Relaxed surfaces of BiS2La7P6Y2 (R-3)

Miller indices refer to the conventional cell with roughly a = 7.4 Å, c = 31.4 Å. A slab's termination, or an adsorbate's site, needn't be the most stable one. Unless it was free, the lattice is the bulk crystal's, which may come from another functional.

A (2-1-16) slab (4 Bi, 28 La, 24 P, 8 S and 8 Y atoms), relaxed in r2SCAN:
72
Lattice="12.7299 0 0 4.2433 12.7848 0 0 0 25.0188" pbc="T T F"
Bi 10.61 10.662 7.476
La 12.751 0.142 7.886
La 4.161 0.189 8.038
P 6.305 2.199 7.978
P 10.688 2.207 8.018
P 2.097 2.267 8.045
P 2.151 6.265 8.049
S 6.314 10.646 7.991
S 14.901 10.679 8.014
La 8.569 0.16 8.055
La 8.489 4.304 8.102
P 6.272 6.325 8.106
P 10.675 6.301 8.131
La 8.433 8.315 8.083
La 12.792 8.309 8.122
La 4.225 8.395 8.189
Y 4.226 4.31 8.275
Y 12.743 4.294 8.323
S 4.258 0.002 10.929
La 6.381 2.229 10.882
P 8.515 8.392 10.942
S 12.717 12.763 10.937
Bi 0 0.001 10.969
La 2.197 2.307 11.038
La 10.52 2.303 11.03
P 4.313 4.333 11.035
P 8.461 4.387 11.017
Y 6.361 6.391 11.039
Y 10.615 6.383 11.031
P 12.653 8.448 11.046
La 6.447 10.467 10.995
La 14.78 10.459 11.027
La 10.598 10.55 10.982
P 12.684 4.304 11.082
La 14.846 6.392 11.082
P 4.292 8.459 11.063
La 8.492 8.505 13.936
P 10.654 10.593 13.937
La 12.741 4.347 14.037
La 4.162 4.43 14.024
La 8.558 4.438 13.992
P 6.316 6.438 13.956
P 10.686 6.45 13.973
Y 4.247 8.506 13.98
Y 12.724 8.514 13.988
P 14.877 10.511 14.001
P 6.295 10.564 13.984
La 8.411 12.59 13.981
La 12.818 12.594 13.989
S 2.107 2.11 14.09
Bi 6.365 2.112 14.05
S 10.622 2.134 14.082
P 14.823 6.505 14.077
La 4.228 12.668 14.136
Y 6.382 10.587 16.743
Y 10.595 10.603 16.696
La 6.383 6.502 16.83
La 10.547 6.588 16.897
La 14.905 6.582 16.935
P 4.337 8.572 16.913
P 12.663 8.596 16.888
La 14.849 10.593 16.917
La 2.204 1.924 16.981
La 10.526 1.953 16.964
S 8.437 4.218 17.005
S 4.294 4.252 17.028
P 8.457 8.632 16.97
P 8.512 12.631 16.973
P 4.303 12.699 17.04
P 12.65 12.69 17.001
La 6.344 1.971 17.133
Bi 12.728 4.236 17.543
